Relaxed structures: P-3m1 Ta2C(0001) on Fm-3m Li3Sb(111)

9 cells of Ta2C(0001) on 4 of Li3Sb(111), with [2-1-10] along [10-1]; the film is strained by −0.9% and −0.9% in the plane and +0.7% along its normal. The learned potential PET-MAD placed the film on the substrate, for up to three pairs of terminations. DFT then relaxed up to 6 Å on each side of the interface, with the rest of the substrate held and the rest of the film rigid, and the same atoms of each slab alone.

The interface (27 C, 72 Li, 24 Sb and 54 Ta atoms), relaxed in r2SCAN+rVV10:
177
Lattice="-9.2287 0 0 4.6144 -7.9923 0 0 0 50.4" pbc="T T F"
Li 2.293 -4.01 7.275
Li -0.014 -0.013 7.275
Li -2.163 -6.582 7.699
Li -4.47 -2.586 7.699
Li 2.133 -6.767 7.807
Li -0.175 -2.771 7.807
Sb -4.688 -5.374 8.427
Sb -6.995 -1.378 8.427
Sb 0.051 -5.304 8.686
Sb -2.256 -1.308 8.686
Li -2.347 -4.027 9.311
Li -4.654 -0.03 9.311
Li -4.604 -7.988 9.713
Li -6.911 -3.992 9.713
Li 2.213 -6.719 10.514
Li -0.094 -2.723 10.514
Li -2.199 -6.615 10.565
Li -4.506 -2.619 10.565
Li -4.626 -5.342 11.375
Li -6.934 -1.346 11.375
Li 0.023 -5.318 11.475
Li -2.284 -1.322 11.475
Sb -2.307 -3.996 12.382
Sb 2.307 -3.996 12.382
Sb -4.614 0 12.382
Sb 0 0 12.382
Li -2.307 -6.66 13.324
Li 2.307 -6.66 13.324
Li -4.614 -2.664 13.324
Li 0 -2.664 13.324
Li -4.614 -5.328 14.265
Li 0 -5.328 14.265
Li -6.921 -1.332 14.265
Li -2.307 -1.332 14.265
Li -2.307 -3.996 15.207
Li 2.307 -3.996 15.207
Li -4.614 0 15.207
Li 0 0 15.207
Sb -2.307 -6.66 16.149
Sb 2.307 -6.66 16.149
Sb -4.614 -2.664 16.149
Sb 0 -2.664 16.149
Li -4.614 -5.328 17.091
Li 0 -5.328 17.091
Li -6.921 -1.332 17.091
Li -2.307 -1.332 17.091
Li -2.307 -3.996 18.033
Li 2.307 -3.996 18.033
Li -4.614 0 18.033
Li 0 0 18.033
Li -2.307 -6.66 18.975
Li 2.307 -6.66 18.975
Li -4.614 -2.664 18.975
Li 0 -2.664 18.975
Sb -4.614 -5.328 19.917
Sb 0 -5.328 19.917
Sb -6.921 -1.332 19.917
Sb -2.307 -1.332 19.917
Li -2.307 -3.996 20.859
Li 2.307 -3.996 20.859
Li -4.614 0 20.859
Li 0 0 20.859
Li -2.307 -6.66 21.801
Li 2.307 -6.66 21.801
Li -4.614 -2.664 21.801
Li 0 -2.664 21.801
Li -4.614 -5.328 22.743
Li 0 -5.328 22.743
Li -6.921 -1.332 22.743
Li -2.307 -1.332 22.743
Sb -2.331 -3.917 23.594
Sb -0.073 -0.019 23.59
Sb -0.036 -7.973 23.807
Sb -6.899 -4.02 23.773
Li 0.075 -2.703 24.542
Li 2.266 -6.663 24.551
Li -2.505 -6.538 24.585
Li -4.66 -2.63 24.576
Li -2.267 -1.356 25.288
Li -4.881 -5.202 25.533
Li -0.083 -6.064 26.007
Li -6.296 -0.807 26.043
Li -2.095 -3.918 26.223
Li 0.043 -0.227 26.222
Li 1.451 -3.464 26.982
Sb -3.095 -6.202 27.342
Li -3.416 -0.635 27.609
Sb -1.007 -2.074 28.154
Sb 1.38 -5.886 28.422
Sb -5.685 -2.203 28.409
Li 3.685 -7.365 28.464
Li -5.357 -4.883 28.488
Li -1.043 -4.821 28.525
Li -3.299 -3.488 28.47
Li -7.87 -0.683 28.525
Li -0.999 -7.399 28.572
Ta -3.216 -6.134 30.658
Ta 1.41 -3.478 30.789
Ta -1.684 -3.421 30.846
Ta -0.186 -0.827 30.843
Ta -0.143 -6.131 30.902
Ta 2.932 -6.143 30.88
Ta -4.75 -3.462 30.881
Ta -6.298 -0.806 30.902
Ta -3.231 -0.802 30.867
C -4.752 -7.022 32.056
C -1.709 -7.006 32.081
C 1.386 -7.024 32.118
C -3.216 -4.36 32.057
C -6.316 -4.346 32.088
C -0.146 -4.339 32.082
C -7.852 -1.698 32.083
C -4.761 -1.684 32.12
C -1.709 -1.677 32.117
Ta -3.247 -7.888 33.316
Ta -4.764 -5.242 33.317
Ta -1.713 -5.232 33.317
Ta -0.159 -2.571 33.338
Ta -0.17 -7.894 33.363
Ta 2.92 -7.897 33.353
Ta 1.378 -5.228 33.354
Ta -6.32 -2.575 33.354
Ta -3.237 -2.575 33.354
Ta -3.223 -6.131 35.8
Ta -0.147 -6.131 35.8
Ta 2.929 -6.131 35.8
Ta -4.762 -3.467 35.8
Ta -1.685 -3.467 35.8
Ta 1.391 -3.467 35.8
Ta -6.3 -0.803 35.8
Ta -3.223 -0.803 35.8
Ta -0.147 -0.803 35.8
C -4.762 -7.018 37.065
C -1.686 -7.018 37.065
C 1.391 -7.018 37.065
C -6.3 -4.354 37.065
C -3.224 -4.354 37.065
C -0.147 -4.354 37.065
C -7.838 -1.69 37.065
C -4.762 -1.69 37.065
C -1.686 -1.69 37.065
Ta -3.222 -7.906 38.329
Ta -0.146 -7.906 38.329
Ta 2.931 -7.906 38.329
Ta -4.76 -5.242 38.329
Ta -1.684 -5.242 38.329
Ta 1.393 -5.242 38.329
Ta -6.298 -2.578 38.329
Ta -3.222 -2.578 38.329
Ta -0.146 -2.578 38.329
Ta -3.22 -6.128 40.749
Ta -0.144 -6.128 40.749
Ta 2.932 -6.128 40.749
Ta -4.758 -3.464 40.749
Ta -1.682 -3.464 40.749
Ta 1.394 -3.464 40.749
Ta -6.296 -0.8 40.749
Ta -3.22 -0.8 40.749
Ta -0.144 -0.8 40.749
C -4.757 -7.014 42.012
C -1.681 -7.014 42.012
C 1.395 -7.014 42.012
C -6.295 -4.35 42.012
C -3.219 -4.35 42.012
C -0.143 -4.35 42.012
C -7.834 -1.686 42.012
C -4.757 -1.686 42.012
C -1.681 -1.686 42.012
Ta -3.22 -7.902 43.292
Ta -0.143 -7.902 43.292
Ta 2.933 -7.902 43.292
Ta -4.758 -5.238 43.292
Ta -1.681 -5.238 43.292
Ta 1.395 -5.238 43.292
Ta -6.296 -2.574 43.292
Ta -3.22 -2.574 43.292
Ta -0.143 -2.574 43.292

The strained slab of P-3m1 Ta2C(0001) alone (27 C and 54 Ta atoms), relaxed in r2SCAN+rVV10:
81
Lattice="-9.2287 0 0 4.6144 -7.9923 0 0 0 25.6" pbc="T T F"
Ta -3.313 -6.079 6.593
Ta -0.237 -6.079 6.593
Ta 2.84 -6.079 6.593
Ta -4.851 -3.415 6.593
Ta -1.775 -3.415 6.593
Ta 1.301 -3.415 6.593
Ta -6.389 -0.751 6.593
Ta -3.313 -0.751 6.593
Ta -0.237 -0.751 6.593
C -4.858 -6.964 7.828
C -1.781 -6.964 7.828
C 1.295 -6.964 7.828
C -6.396 -4.299 7.828
C -3.32 -4.299 7.828
C -0.243 -4.299 7.828
C -7.934 -1.635 7.828
C -4.858 -1.635 7.828
C -1.782 -1.635 7.828
Ta -3.327 -7.847 9.076
Ta -0.251 -7.847 9.076
Ta 2.825 -7.847 9.076
Ta -4.865 -5.183 9.076
Ta -1.789 -5.183 9.076
Ta 1.287 -5.183 9.076
Ta -6.403 -2.519 9.076
Ta -3.327 -2.519 9.076
Ta -0.251 -2.519 9.076
Ta -3.297 -6.089 11.536
Ta -0.221 -6.089 11.536
Ta 2.855 -6.089 11.536
Ta -4.835 -3.425 11.536
Ta -1.759 -3.425 11.536
Ta 1.317 -3.425 11.536
Ta -6.373 -0.76 11.536
Ta -3.297 -0.76 11.536
Ta -0.221 -0.76 11.536
C -4.836 -6.976 12.8
C -1.759 -6.976 12.8
C 1.317 -6.976 12.8
C -6.374 -4.311 12.8
C -3.297 -4.311 12.8
C -0.221 -4.311 12.8
C -7.912 -1.647 12.8
C -4.836 -1.647 12.8
C -1.759 -1.647 12.8
Ta -3.296 -7.864 14.064
Ta -0.219 -7.864 14.064
Ta 2.857 -7.864 14.064
Ta -4.834 -5.199 14.064
Ta -1.757 -5.199 14.064
Ta 1.319 -5.199 14.064
Ta -6.372 -2.535 14.064
Ta -3.296 -2.535 14.064
Ta -0.219 -2.535 14.064
Ta -3.294 -6.086 16.484
Ta -0.218 -6.086 16.484
Ta 2.859 -6.086 16.484
Ta -4.832 -3.421 16.484
Ta -1.756 -3.421 16.484
Ta 1.321 -3.421 16.484
Ta -6.37 -0.757 16.484
Ta -3.294 -0.757 16.484
Ta -0.218 -0.757 16.484
C -4.831 -6.971 17.747
C -1.755 -6.971 17.747
C 1.321 -6.971 17.747
C -6.369 -4.307 17.747
C -3.293 -4.307 17.747
C -0.217 -4.307 17.747
C -7.907 -1.643 17.747
C -4.831 -1.643 17.747
C -1.755 -1.643 17.747
Ta -3.293 -7.86 19.027
Ta -0.217 -7.86 19.027
Ta 2.859 -7.86 19.027
Ta -4.832 -5.196 19.027
Ta -1.755 -5.196 19.027
Ta 1.321 -5.196 19.027
Ta -6.37 -2.531 19.027
Ta -3.293 -2.531 19.027
Ta -0.217 -2.531 19.027
